Relaxed point defects in InGa7Sb8 (F-43m)

Each is one defect in a periodic cell, named by the atoms that it adds and removes. Nearby atoms may have rearranged, and its site needn't be the most stable one. Unless it was free, the lattice is the bulk crystal's, which may come from another functional.

Be in place of one Ga atom (BeGa55In8Sb64, charge -1), relaxed in r2SCAN+rVV10:
128
Lattice="-12.3171 0 12.3171 0 12.3171 12.3171 -12.3171 12.3171 0" pbc="T T T"
In -0.035 0.03 0.034
Ga -3.036 3.041 0.044
In -6.148 6.145 0.004
Sb -4.549 4.562 1.595
Sb -7.745 7.749 1.585
Sb -10.724 10.735 1.587
Sb -1.475 1.689 1.696
Ga -3.035 0.05 3.045
Ga -6.154 3.083 3.078
Ga -3.043 6.124 3.114
Ga -9.237 6.162 3.078
Ga -6.158 9.24 3.085
Ga -12.32 9.257 3.081
Ga -9.283 12.361 3.105
Sb -1.504 4.466 4.474
Sb -10.887 13.955 4.513
Sb -4.558 1.594 4.563
Sb -7.694 4.622 4.617
Sb -4.612 7.687 4.616
Sb -10.728 7.754 4.566
Sb -7.771 10.736 4.555
Sb -13.861 10.795 4.618
In -6.148 -0.001 6.149
Ga -3.044 3.108 6.119
In -0.039 6.118 6.123
Ga -12.289 12.359 6.116
Ga -9.283 15.363 6.118
Ga -9.232 3.086 6.157
In -12.313 6.153 6.158
Ga -6.156 6.165 6.161
Ga -15.388 9.244 6.151
Ga -9.24 9.246 6.165
Ga -3.084 9.233 6.16
In -6.166 12.307 6.159
Sb -7.743 1.591 7.747
Sb -4.606 4.617 7.681
Sb -13.908 7.747 7.75
Sb -7.705 7.695 7.698
Sb -1.583 7.743 7.741
Sb -10.787 10.793 7.683
Sb -13.856 13.856 7.68
Sb -7.762 13.913 7.735
Sb -10.726 16.885 7.737
Sb -10.723 4.564 7.758
Sb -16.878 10.723 7.753
Sb -4.569 10.723 7.755
Ga -9.238 0.01 9.243
Ga -6.154 3.092 9.233
Ga -15.389 6.15 9.246
Ga -9.241 6.166 9.249
Ga -3.083 6.163 9.231
Ga -12.309 9.241 9.235
Ga -6.169 9.238 9.24
Ga -15.389 12.33 9.232
Ga -9.237 12.315 9.231
Ga -3.084 12.323 9.244
Ga -12.321 15.398 9.223
Ga -6.157 15.389 9.237
Ga -12.322 3.082 9.252
Sb -10.729 1.589 10.739
Sb -7.765 4.557 10.733
Sb -16.884 7.749 10.725
Sb -4.572 7.749 10.728
Sb -13.914 10.721 10.724
Sb -1.589 10.733 10.731
Sb -10.728 13.909 10.721
Sb -7.752 16.885 10.72
Sb -13.857 4.615 10.799
Sb -10.788 7.689 10.788
Sb -20.012 10.785 10.777
Sb -7.706 10.776 10.781
Sb -16.94 13.857 10.774
Sb -4.609 13.862 10.793
Sb -13.857 16.938 10.769
Sb -10.772 20.021 10.771
In -6.163 6.151 12.316
Ga -21.554 9.247 12.316
Ga -15.39 9.229 12.329
Ga -9.239 9.228 12.316
Ga -3.085 9.246 12.319
Ga -18.479 12.328 12.324
In -12.312 12.309 12.314
Ga -6.155 12.315 12.313
Ga -15.396 15.399 12.31
Ga -9.239 15.397 12.318
Ga -12.318 18.484 12.31
Ga -9.278 3.107 12.357
Ga -12.283 6.121 12.355
Sb -10.862 4.528 13.944
Sb -13.853 7.676 13.859
Sb -7.756 7.738 13.914
Sb -10.723 10.719 13.914
Sb -16.94 10.774 13.853
Sb -4.602 10.797 13.863
Sb -20.03 13.856 13.857
Sb -13.908 13.903 13.904
Sb -7.692 13.858 13.854
Sb -16.882 16.882 13.912
Sb -10.78 16.94 13.853
Sb -13.853 20.024 13.854
Be -12.32 3.102 15.395
Ga -9.277 6.124 15.365
Ga -12.324 9.229 15.398
Ga -6.153 9.243 15.386
Ga -15.4 12.313 15.397
Ga -9.235 12.325 15.394
Ga -18.491 15.399 15.396
Ga -12.316 15.398 15.394
Ga -15.397 18.49 15.395
Sb -10.733 7.733 16.884
Sb -7.753 10.721 16.881
Sb -13.861 10.773 16.939
Sb -16.891 13.907 16.885
Sb -10.774 13.86 16.938
Sb -20.037 16.932 16.933
Sb -13.914 16.883 16.883
Sb -16.941 20.019 16.939
Ga -9.246 9.232 18.471
Ga -12.319 12.319 18.476
Ga -15.402 15.396 18.484
Ga -18.484 18.467 18.465
Sb -10.768 10.783 20.014
Sb -13.856 13.857 20.021
Sb -16.941 16.94 20.019
Sb -20.012 20.015 20.006
Ga -21.557 18.479 21.544
Ga -12.314 9.245 21.55
Ga -18.48 21.557 21.555

Mg in place of one Ga atom (Ga55In8MgSb64, charge -1), relaxed in r2SCAN+rVV10:
128
Lattice="-12.3171 0 12.3171 0 12.3171 12.3171 -12.3171 12.3171 0" pbc="T T T"
Sb -1.588 1.593 1.587
Sb -4.564 4.564 1.591
Sb -7.745 7.746 1.584
Sb -10.719 10.721 1.598
Sb -4.57 1.584 4.569
Sb -7.705 4.613 4.62
Sb -1.591 4.566 4.564
Sb -10.732 7.747 4.569
Sb -4.618 7.699 4.612
Sb -7.751 10.727 4.564
Sb -13.843 10.792 4.622
Sb -10.789 13.846 4.624
Ga -6.157 6.156 6.155
Ga -9.244 9.244 6.162
Ga -12.314 12.317 6.154
Ga -15.392 15.39 6.161
Sb -7.747 1.583 7.746
Sb -4.621 4.611 7.701
Sb -13.917 7.748 7.745
Sb -7.7 7.693 7.697
Sb -1.586 7.745 7.744
Sb -10.778 10.783 7.705
Sb -13.848 13.851 7.699
Sb -7.744 13.921 7.743
Sb -10.728 4.564 7.754
Sb -16.881 10.707 7.752
Sb -4.565 10.724 7.751
Sb -10.705 16.883 7.752
Ga -9.246 6.165 9.246
Ga -12.32 9.233 9.23
Ga -6.165 9.242 9.243
Ga -15.401 12.318 9.229
Ga -9.228 12.329 9.229
Ga -18.476 15.388 9.246
Ga -12.311 15.404 9.228
Ga -15.394 18.475 9.24
Sb -10.729 1.591 10.727
Sb -7.752 4.566 10.727
Sb -16.889 7.747 10.708
Sb -4.571 7.747 10.731
Sb -13.912 10.723 10.72
Sb -1.598 10.724 10.719
Sb -10.725 13.91 10.724
Sb -7.75 16.886 10.704
Sb -13.85 4.627 10.785
Sb -10.785 7.703 10.785
Sb -20.012 10.791 10.789
Sb -7.705 10.783 10.78
Sb -16.931 13.85 10.783
Sb -4.626 13.847 10.787
Sb -13.852 16.932 10.775
Sb -10.795 20.015 10.792
Ga -12.316 6.15 12.316
Ga -15.406 9.231 12.308
Ga -9.228 9.232 12.321
Ga -3.08 9.242 12.324
Ga -18.481 12.32 12.317
In -12.312 12.309 12.314
Ga -6.153 12.319 12.314
Ga -21.559 15.397 12.326
Ga -15.398 15.403 12.317
Ga -9.229 15.408 12.307
In -18.473 18.466 12.33
Ga -12.319 18.48 12.315
In -12.316 24.623 12.318
Sb -10.786 4.626 13.848
Sb -13.85 7.703 13.844
Sb -16.929 10.782 13.848
Sb -4.623 10.792 13.843
Sb -20.011 13.846 13.845
Sb -7.7 13.855 13.845
Sb -10.778 16.933 13.847
Sb -13.843 20.013 13.842
Sb -7.744 7.746 13.92
Sb -10.72 10.721 13.914
Sb -13.904 13.907 13.904
Sb -16.877 16.88 13.925
Ga -15.387 6.166 15.386
Ga -18.473 9.246 15.386
Ga -12.315 9.231 15.402
Ga -21.556 12.331 15.396
Ga -15.402 12.326 15.398
Ga -9.229 12.321 15.399
Ga -3.076 12.314 15.392
Ga -24.625 15.397 15.393
Ga -18.507 15.391 15.388
Ga -12.318 15.405 15.396
Ga -6.163 15.392 15.393
Ga -21.559 18.448 15.39
Ga -15.387 18.513 15.386
Ga -9.242 18.476 15.391
Ga -18.442 21.563 15.387
Ga -12.326 21.559 15.397
Sb -10.714 7.748 16.886
Sb -7.752 10.71 16.88
Sb -13.854 10.783 16.927
Sb -16.886 13.922 16.883
Sb -10.785 13.851 16.93
Sb -20.057 16.889 16.894
Sb -13.924 16.882 16.877
Sb -16.89 20.057 16.891
Ga -21.561 15.389 18.443
Ga -15.385 21.563 18.442
Ga -15.389 9.244 18.47
In -18.471 12.321 18.473
Ga -12.319 12.319 18.48
Ga -15.391 15.392 18.504
Ga -9.247 15.387 18.476
In -24.62 18.467 18.475
Mg -18.48 18.483 18.475
In -12.328 18.466 18.474
Ga -21.564 21.564 18.507
In -18.474 24.612 18.476
Sb -10.791 10.791 20.01
Sb -13.848 13.848 20.007
Sb -16.896 16.893 20.053
Sb -20.064 20.058 20.062
Ga -12.312 9.241 21.553
Ga -15.397 12.332 21.554
Ga -18.443 15.391 21.558
Ga -12.329 15.396 21.558
Ga -15.391 18.448 21.556
Ga -21.568 18.514 21.567
Ga -18.51 21.565 21.562
Ga -21.558 24.63 21.556
Ga -15.394 15.396 24.623
In -18.472 18.468 24.622
Ga -21.554 21.557 24.627

Ca in place of one In atom (CaGa28In3Sb32, charge -1), loosely relaxed in r2SCAN+rVV10:
64
Lattice="0 12.3171 0 -12.3171 0 0 0 0 12.3171" pbc="T T T"
Ga -6.126 0.03 0.002
Ga -9.33 2.987 0.029
Ga -12.286 6.191 -0.001
Ga -3.018 3.148 0.086
Ga -3.108 9.208 0.1
Ga -9.171 9.299 0.087
Sb -1.466 1.566 1.492
Sb -10.748 10.853 1.495
Sb -7.662 1.566 1.564
Sb -4.573 4.634 1.605
Sb -10.749 4.657 1.563
Sb -7.684 7.744 1.607
Sb -1.454 7.746 1.59
Sb -4.571 10.86 1.591
Ga -9.259 0.036 3.05
Ga -12.278 3.055 3.045
Ga -3.003 0.137 3.096
Ga -6.126 3.12 3.108
Ga -9.196 6.191 3.109
Ga -3.072 6.224 3.078
Ga -6.088 9.239 3.081
Ga -12.179 9.315 3.096
Sb -1.629 4.509 4.482
Sb -7.8 10.687 4.483
Sb -10.745 1.571 4.646
Sb -4.567 1.624 4.617
Sb -7.669 4.647 4.65
Sb -10.693 7.751 4.617
Sb -1.495 10.821 4.61
Sb -4.558 7.754 4.673
In -0.013 6.056 6.062
In -6.259 12.305 6.067
Ga -12.293 0.022 6.175
Ga -9.204 3.114 6.193
Ga -3.069 3.112 6.196
Ga -6.122 6.196 6.173
Ga -9.204 9.25 6.196
Ga -3.013 9.304 6.206
Sb -1.482 1.605 7.713
Sb -4.593 4.663 7.73
Sb -7.653 7.726 7.73
Sb -1.492 7.707 7.698
Sb -10.711 10.835 7.715
Sb -4.605 10.827 7.702
Sb -7.743 1.587 7.764
Sb -10.729 4.577 7.764
Ga -3.1 0.142 9.22
Ga -6.139 3.09 9.231
Ga -9.222 6.176 9.23
Ga -12.172 9.207 9.213
Ga -9.26 0.093 9.334
Ga -12.227 3.06 9.328
Ga -3.039 6.21 9.255
Ga -6.107 9.282 9.256
Sb -2.251 10.059 10.03
Sb -7.855 4.459 10.706
Sb -4.585 1.637 10.841
Sb -1.508 4.652 10.785
Sb -10.676 7.73 10.84
Sb -4.611 7.707 10.793
Sb -7.667 10.81 10.787
Sb -10.918 1.406 10.927
Ca -0.662 11.645 11.979
In -6.26 6.06 12.265

Ca in place of one In atom (CaGa28In3Sb32, charge +1), loosely relaxed in r2SCAN+rVV10:
64
Lattice="0 12.3171 0 -12.3171 0 0 0 0 12.3171" pbc="T T T"
In -6.172 5.987 0.013
Ga -2.958 3.044 0.07
Ga -9.16 9.304 0.074
Sb -1.405 1.328 1.363
Sb -7.63 1.636 1.509
Sb -10.787 4.632 1.536
Sb -1.48 7.81 1.483
Sb -4.605 10.829 1.548
Sb -4.451 4.566 1.636
Sb -7.699 7.683 1.575
Sb -10.367 10.776 1.913
Ga -0.034 2.986 2.929
Ga -3.027 0.108 3.041
Ga -6.152 9.253 3.032
Ga -6.12 3.147 3.103
Ga -9.236 6.167 3.079
Ga -3.049 6.294 3.063
Ga -12.227 9.303 3.115
Ga -9.051 0.275 3.26
Sb -1.593 4.544 4.42
Sb -4.559 1.606 4.582
Sb -7.691 4.65 4.637
Sb -10.725 7.719 4.601
Sb -4.621 7.758 4.625
Sb -7.708 10.707 4.6
Sb -1.525 10.822 4.594
Sb -10.786 1.662 4.673
Ga -12.295 0.01 6.128
Ga -3.088 3.176 6.106
In -12.258 5.975 6.101
Ga -2.997 9.236 6.134
Ga -9.198 3.138 6.227
Ga -6.145 6.194 6.155
Ga -9.261 9.261 6.176
In -6.093 12.299 6.206
Sb -1.469 1.676 7.597
Sb -1.554 7.614 7.642
Sb -4.634 4.648 7.701
Sb -7.695 7.734 7.691
Sb -10.765 10.837 7.694
Sb -7.747 1.556 7.775
Sb -4.453 10.672 7.846
Sb -10.696 4.551 7.874
Ga -3.182 0.437 9.137
Ga -0.058 9.25 9.085
Ga -6.254 3.177 9.219
Ga -3.077 6.168 9.236
Ga -9.314 0.088 9.325
Ga -9.276 6.291 9.277
Ga -6.184 9.246 9.274
Ga -12.255 3.002 9.367
Sb -2.153 10.557 10.15
Sb -7.908 4.554 10.739
Sb -4.652 7.662 10.743
Sb -4.706 1.717 10.837
Sb -1.533 4.625 10.777
Sb -10.841 7.853 10.833
Sb -7.696 10.827 10.774
Sb -10.984 1.306 10.977
Ga -6.142 0.013 12.311
Ga -9.385 2.98 12.295
Ga -12.312 6.173 12.299
Ga -3.186 9.251 12.267
Ca -0.161 11.127 12.255

Co in place of one Ga atom (CoGa27In4Sb32, atomic moments summing to 1.9 μB), loosely relaxed in r2SCAN+rVV10:
64
Lattice="0 12.3171 0 -12.3171 0 0 0 0 12.3171" pbc="T T T"
In -12.307 0.054 0.023
Ga -9.266 3.112 0.042
Ga -3.072 3.097 0.015
Ga -12.287 6.119 0.04
Ga -9.243 9.239 -0.001
Ga -3.065 9.247 0.003
Sb -7.708 1.534 1.535
Sb -1.539 7.692 1.532
Sb -4.617 10.784 1.532
Sb -10.89 4.507 1.649
Sb -4.602 4.58 1.581
Sb -7.768 7.744 1.595
Sb -10.736 10.737 1.597
Sb -1.55 1.686 1.663
Ga -9.265 6.118 3.047
Ga -9.241 0.014 3.099
Ga -3.062 0.021 3.053
Co -0.022 3.035 3.12
Ga -6.172 3.076 3.081
Ga -3.076 6.152 3.073
Ga -6.15 9.23 3.066
Ga -0.015 9.244 3.078
Sb -10.833 1.599 4.547
Sb -1.553 4.489 4.461
Sb -10.718 7.754 4.547
Sb -4.562 1.599 4.56
Sb -7.709 4.619 4.622
Sb -4.613 7.699 4.624
Sb -7.746 10.721 4.569
Sb -1.534 10.8 4.615
Ga -12.277 0.023 6.134
Ga -9.245 3.057 6.141
Ga -3.061 3.109 6.137
In -12.31 6.135 6.104
Ga -3.064 9.253 6.147
In -6.143 0.006 6.153
Ga -6.157 6.163 6.154
Ga -9.23 9.237 6.164
Sb -1.533 1.544 7.672
Sb -10.739 4.554 7.734
Sb -4.618 4.625 7.691
Sb -7.702 7.692 7.701
Sb -1.587 7.743 7.731
Sb -10.776 10.78 7.695
Sb -7.747 1.587 7.751
Sb -4.563 10.727 7.751
Ga -3.062 0.017 9.224
Ga -6.149 3.094 9.245
Ga -0.016 3.077 9.233
Ga -9.245 6.158 9.233
Ga -3.066 6.156 9.23
Ga -12.283 9.232 9.243
Ga -6.159 9.245 9.232
Ga -9.23 12.313 9.241
Sb -10.717 1.61 10.719
Sb -7.771 4.559 10.727
Sb -4.553 7.765 10.71
Sb -1.588 10.741 10.728
Sb -4.609 1.537 10.781
Sb -1.538 4.625 10.781
Sb -10.786 7.678 10.795
Sb -7.702 10.773 10.783
Ga -6.156 0.006 12.312
In -6.168 6.187 12.286

Co in place of one Ga atom (CoGa27In4Sb32, charge +2, atomic moments summing to 1.9 μB), relaxed in r2SCAN+rVV10:
64
Lattice="0 12.3171 0 -12.3171 0 0 0 0 12.3171" pbc="T T T"
Ga -6.156 0.014 -0.001
In -0.002 0.049 0.012
Ga -9.266 3.121 0.039
Ga -3.06 3.085 0.003
Ga -12.278 6.123 0.037
Ga -3.06 9.25 0.005
Sb -7.711 1.543 1.532
Sb -1.529 7.689 1.532
Sb -4.614 10.788 1.531
Sb -10.883 4.514 1.633
Sb -4.581 4.551 1.595
Sb -7.772 7.733 1.597
Sb -10.745 10.722 1.591
Sb -1.536 1.677 1.676
Ga -9.268 6.121 3.041
Ga -9.253 0.029 3.066
Ga -3.05 0.027 3.052
Co -0.007 3.049 3.138
Ga -6.173 3.079 3.092
Ga -3.064 6.162 3.058
Ga -6.136 9.245 3.053
Ga -0.007 9.245 3.092
Sb -1.564 4.493 4.495
Sb -10.72 7.741 4.549
Sb -10.821 1.578 4.576
Sb -4.56 1.595 4.555
Sb -7.716 4.62 4.614
Sb -4.62 7.687 4.618
Sb -7.766 10.716 4.555
Sb -1.54 10.794 4.618
Ga -12.278 0.022 6.141
In -6.15 0.017 6.14
Ga -9.253 3.081 6.136
Ga -3.06 3.108 6.148
In -0.002 6.143 6.113
Ga -6.162 6.161 6.146
Ga -3.065 9.25 6.141
Ga -9.233 9.237 6.159
Sb -1.536 1.536 7.677
Sb -7.758 1.592 7.749
Sb -10.737 4.561 7.746
Sb -4.622 4.625 7.687
Sb -7.701 7.69 7.694
Sb -1.591 7.747 7.741
Sb -4.577 10.717 7.741
Sb -10.78 10.774 7.694
Ga -3.073 0.02 9.219
Ga -6.141 3.101 9.236
Ga -0.004 3.085 9.238
Ga -9.235 6.174 9.241
Ga -3.066 6.16 9.231
Ga -12.285 9.238 9.244
Ga -6.164 9.244 9.233
Ga -9.227 12.316 9.237
Sb -10.718 1.601 10.722
Sb -7.773 4.551 10.728
Sb -4.559 7.757 10.719
Sb -1.596 10.736 10.72
Sb -4.616 1.534 10.78
Sb -1.539 4.622 10.785
Sb -10.79 7.676 10.797
Sb -7.7 10.776 10.783
In -6.15 6.174 12.3
Ga -9.235 9.243 12.309

Co in place of one Ga atom (CoGa27In4Sb32, charge -2, atomic moments summing to 1.8 μB), loosely relaxed in r2SCAN+rVV10:
64
Lattice="0 12.3171 0 -12.3171 0 0 0 0 12.3171" pbc="T T T"
Ga -3.081 3.078 0.001
Ga -9.235 9.234 0.001
Ga -3.086 9.228 0.004
Sb -7.696 1.541 1.537
Sb -10.774 4.618 1.538
Sb -1.548 7.686 1.544
Sb -4.629 10.766 1.545
Sb -1.596 1.579 1.592
Sb -4.578 4.556 1.603
Sb -7.758 7.735 1.604
Sb -10.737 10.719 1.59
Ga -6.213 3.116 3.122
Ga -0.004 3.078 3.076
Ga -9.198 6.101 3.123
Ga -3.1 6.177 3.098
Ga -6.139 9.216 3.098
Ga -0.009 9.227 3.083
Ga -9.236 12.31 3.074
Ga -3.088 12.305 3.084
Sb -10.781 1.533 4.612
Sb -4.564 1.607 4.559
Sb -1.605 4.557 4.575
Sb -10.708 7.75 4.558
Sb -7.759 10.711 4.576
Sb -1.548 10.766 4.626
Sb -7.592 4.721 4.747
Sb -4.664 7.651 4.661
Ga -9.208 3.106 6.094
Co -6.105 6.21 6.102
Ga -3.101 9.216 6.138
Ga 0 12.314 6.146
In -6.155 0.006 6.152
Ga -3.126 3.115 6.206
In -12.31 6.162 6.152
Ga -9.199 9.186 6.206
Sb -4.75 4.72 7.588
Sb -7.595 7.563 7.59
Sb -1.541 1.542 7.694
Sb -7.747 1.614 7.741
Sb -10.701 4.569 7.738
Sb -10.773 10.771 7.692
Sb -1.607 7.736 7.757
Sb -4.58 10.71 7.758
Ga -9.22 -0.001 9.217
Ga -12.312 3.096 9.218
Ga -6.102 3.107 9.203
Ga -3.128 6.1 9.195
Ga -9.209 6.211 9.203
Ga -6.212 9.185 9.194
Ga -0.004 9.235 9.232
Ga -3.079 12.311 9.231
Sb -10.709 1.604 10.705
Sb -7.743 4.571 10.696
Sb -4.562 7.751 10.704
Sb -1.594 10.721 10.731
Sb -4.616 1.535 10.775
Sb -1.543 4.618 10.772
Sb -10.779 7.7 10.775
Sb -7.695 10.77 10.77
In -12.302 0.014 12.298
Ga -9.22 3.095 12.307
Ga -12.316 6.167 12.311
In -6.153 6.161 12.307
Ga -6.148 12.314 12.311

Co in place of one Ga atom (CoGa27In4Sb32, charge -1, atomic moments summing to 2.5 μB), loosely relaxed in r2SCAN+rVV10:
64
Lattice="0 12.3171 0 -12.3171 0 0 0 0 12.3171" pbc="T T T"
In -0.011 0.03 0.002
Ga -9.27 3.112 0.039
Ga -3.063 3.061 0.015
Ga -12.29 6.121 0.037
Ga -9.244 9.234 0.002
Ga -3.071 9.244 0
Sb -7.707 1.535 1.537
Sb -1.541 7.691 1.537
Sb -4.621 10.78 1.534
Sb -1.529 1.655 1.643
Sb -10.879 4.515 1.642
Sb -4.568 4.569 1.589
Sb -7.762 7.736 1.595
Sb -10.731 10.736 1.591
Ga -3.057 0.02 3.039
Ga -9.271 6.118 3.046
Ga -9.259 0.021 3.102
Co -0.03 3.042 3.111
Ga -6.171 3.082 3.075
Ga -3.062 6.142 3.097
Ga -6.161 9.233 3.067
Ga -0.009 9.241 3.076
Sb -4.549 1.61 4.549
Sb -1.527 4.514 4.501
Sb -10.832 1.605 4.553
Sb -7.708 4.62 4.623
Sb -4.614 7.701 4.618
Sb -10.715 7.754 4.555
Sb -7.746 10.732 4.567
Sb -1.532 10.798 4.612
Ga -12.277 0.024 6.134
In -6.139 0.02 6.137
Ga -9.259 3.056 6.137
Ga -3.057 3.12 6.137
In -0.011 6.155 6.127
Ga -3.07 9.255 6.145
Ga -6.16 6.163 6.152
Ga -9.232 9.241 6.159
Sb -1.533 1.547 7.677
Sb -7.747 1.59 7.743
Sb -10.731 4.567 7.739
Sb -4.621 4.624 7.695
Sb -7.702 7.694 7.701
Sb -1.59 7.755 7.741
Sb -4.568 10.731 7.745
Sb -10.776 10.778 7.697
Ga -3.07 0.014 9.219
Ga -6.161 3.09 9.24
Ga -0.008 3.081 9.233
Ga -9.244 6.156 9.24
Ga -3.07 6.157 9.232
Ga -12.3 9.232 9.241
Ga -6.163 9.244 9.23
Ga -9.233 12.316 9.235
Sb -10.715 1.603 10.721
Sb -7.761 4.563 10.737
Sb -4.558 7.761 10.714
Sb -1.59 10.733 10.719
Sb -4.615 1.539 10.774
Sb -1.541 4.62 10.784
Sb -10.785 7.682 10.793
Sb -7.702 10.773 10.781
Ga -6.16 0.005 12.311
In -6.152 6.171 12.304

Co in place of one Ga atom (CoGa27In4Sb32, charge +1, atomic moments summing to 1.2 μB), loosely relaxed in r2SCAN+rVV10:
64
Lattice="0 12.3171 0 -12.3171 0 0 0 0 12.3171" pbc="T T T"
In -12.309 0.048 0.012
Ga -9.273 3.118 0.039
Ga -3.07 3.101 -0.001
Ga -12.287 6.126 0.034
Ga -3.073 9.25 0.001
Sb -7.71 1.544 1.533
Sb -1.533 7.693 1.532
Sb -4.619 10.787 1.533
Sb -4.586 4.564 1.597
Sb -7.767 7.742 1.599
Sb -10.74 10.724 1.597
Sb -1.536 1.681 1.681
Sb -10.901 4.5 1.659
Ga -9.273 6.123 3.043
Ga -9.26 0.028 3.068
Ga -3.065 0.019 3.056
Co -0.029 3.037 3.117
Ga -6.176 3.072 3.088
Ga -3.067 6.158 3.061
Ga -6.162 9.244 3.058
Ga -0.022 9.247 3.087
Sb -1.529 4.475 4.479
Sb -10.719 7.754 4.549
Sb -10.853 1.612 4.551
Sb -4.56 1.598 4.563
Sb -7.71 4.627 4.616
Sb -4.617 7.696 4.623
Sb -7.761 10.736 4.569
Sb -1.542 10.798 4.622
Ga -12.291 0.026 6.136
Ga -9.259 3.095 6.134
Ga -3.064 3.106 6.141
In -12.308 6.149 6.117
Ga -3.076 9.252 6.145
In -6.152 0.012 6.15
Ga -6.161 6.167 6.152
Ga -9.235 9.244 6.16
Sb -1.543 1.538 7.68
Sb -7.761 1.592 7.743
Sb -4.62 4.627 7.692
Sb -7.704 7.695 7.699
Sb -1.594 7.749 7.739
Sb -10.777 10.787 7.691
Sb -10.738 4.564 7.756
Sb -4.572 10.723 7.753
Ga -9.236 0.001 9.235
Ga -3.078 0.016 9.226
Ga -6.163 3.104 9.238
Ga -0.022 3.073 9.231
Ga -9.24 6.175 9.243
Ga -3.073 6.161 9.229
Ga -12.289 9.245 9.238
Ga -6.169 9.247 9.231
Sb -10.718 1.612 10.724
Sb -7.767 4.564 10.738
Sb -4.557 7.762 10.715
Sb -1.596 10.741 10.731
Sb -4.619 1.537 10.781
Sb -1.534 4.627 10.783
Sb -10.789 7.687 10.792
Sb -7.704 10.778 10.782
Ga -6.162 0.009 12.311
In -6.159 6.186 12.294
Ga -9.24 9.238 12.305

Fe in place of one Ga atom (FeGa27In4Sb32, charge -1, atomic moments summing to 3.5 μB), relaxed in r2SCAN+rVV10:
64
Lattice="0 12.3171 0 -12.3171 0 0 0 0 12.3171" pbc="T T T"
In -0.007 0.033 0.006
Ga -3.076 3.049 0.015
Ga -9.254 3.11 0.018
Ga -12.296 6.133 0.022
Ga -9.247 9.236 0.003
Ga -3.07 9.242 0.003
Sb -7.705 1.538 1.534
Sb -1.544 7.686 1.54
Sb -4.631 10.771 1.533
Sb -1.558 1.636 1.633
Sb -10.829 4.556 1.593
Sb -4.575 4.57 1.583
Sb -7.759 7.741 1.592
Sb -10.732 10.736 1.593
Ga -3.073 0.009 3.033
Ga -9.259 6.133 3.048
Ga -9.237 0.005 3.099
Ga -6.171 3.084 3.073
Fe -0.003 3.06 3.109
Ga -3.082 6.148 3.098
Ga -6.161 9.228 3.069
Ga -0.011 9.241 3.075
Sb -4.551 1.607 4.548
Sb -1.568 4.538 4.526
Sb -10.78 1.573 4.581
Sb -7.707 4.622 4.622
Sb -4.622 7.704 4.623
Sb -10.716 7.757 4.554
Sb -7.737 10.723 4.569
Sb -1.539 10.798 4.609
Ga -12.287 0.024 6.134
In -6.136 0.019 6.141
Ga -9.239 3.052 6.15
Ga -3.073 3.119 6.148
In -0.003 6.153 6.13
Ga -3.07 9.251 6.147
Ga -6.165 6.162 6.157
Ga -9.236 9.243 6.159
Sb -1.538 1.548 7.681
Sb -10.727 4.563 7.74
Sb -4.628 4.624 7.701
Sb -7.706 7.696 7.701
Sb -1.589 7.751 7.743
Sb -4.565 10.728 7.746
Sb -10.782 10.782 7.694
Sb -7.738 1.59 7.753
Ga -3.071 0.011 9.225
Ga -6.159 3.087 9.243
Ga -0.01 3.084 9.234
Ga -9.246 6.155 9.239
Ga -3.07 6.152 9.233
Ga -12.305 9.237 9.238
Ga -6.165 9.244 9.23
Ga -9.236 12.315 9.232
Sb -10.717 1.603 10.717
Sb -7.753 4.566 10.729
Sb -4.555 7.762 10.712
Sb -1.587 10.733 10.723
Sb -4.622 1.537 10.772
Sb -1.547 4.614 10.79
Sb -10.787 7.688 10.788
Sb -7.706 10.773 10.779
Ga -6.164 0.001 12.311
In -6.152 6.175 12.3

Fe in place of one Ga atom (FeGa27In4Sb32, charge +1, atomic moments summing to 3.5 μB), loosely relaxed in r2SCAN+rVV10:
64
Lattice="0 12.3171 0 -12.3171 0 0 0 0 12.3171" pbc="T T T"
In -12.301 0.042 0.015
Ga -9.244 3.1 0.017
Ga -12.301 6.143 0.015
Ga -3.066 9.247 0.002
Sb -7.705 1.538 1.534
Sb -1.539 7.695 1.532
Sb -4.621 10.781 1.531
Sb -1.598 1.652 1.63
Sb -10.849 4.551 1.603
Sb -4.61 4.581 1.579
Sb -7.763 7.748 1.584
Sb -10.739 10.728 1.594
Ga -3.077 -0.001 3.074
Fe -12.305 3.044 3.112
Ga -6.171 3.078 3.08
Ga -9.243 6.143 3.059
Ga -3.097 6.173 3.057
Ga -6.148 9.232 3.064
Ga -0.014 9.242 3.078
Ga -9.219 12.308 3.08
Sb -1.601 4.521 4.494
Sb -10.722 7.754 4.546
Sb -10.772 1.549 4.6
Sb -4.568 1.6 4.558
Sb -7.706 4.621 4.618
Sb -4.621 7.703 4.628
Sb -7.742 10.713 4.575
Sb -1.537 10.785 4.619
Ga -12.294 0.007 6.15
In -12.301 6.143 6.114
In -6.141 0.003 6.155
Ga -9.221 3.08 6.166
Ga -3.078 3.09 6.16
Ga -6.159 6.164 6.156
Ga -9.231 9.233 6.167
Ga -3.068 9.248 6.155
Sb -1.535 1.54 7.685
Sb -10.742 4.556 7.742
Sb -4.621 4.627 7.694
Sb -7.702 7.692 7.7
Sb -1.59 7.743 7.734
Sb -10.775 10.779 7.695
Sb -7.742 1.579 7.756
Sb -4.566 10.723 7.754
Ga -3.066 0.012 9.229
Ga -6.147 3.095 9.244
Ga -0.015 3.079 9.236
Ga -9.244 6.164 9.229
Ga -3.066 6.16 9.23
Ga -12.284 9.234 9.24
Ga -6.161 9.245 9.234
Ga -9.23 12.312 9.244
Sb -10.722 1.609 10.719
Sb -7.766 4.568 10.72
Sb -4.551 7.766 10.707
Sb -1.592 10.735 10.725
Sb -4.617 1.532 10.776
Sb -1.54 4.624 10.779
Sb -10.781 7.685 10.788
Sb -7.701 10.774 10.782
Ga -6.158 0.005 12.313
Ga -3.094 3.111 12.314
In -6.163 6.192 12.281
Ga -9.241 9.244 12.312
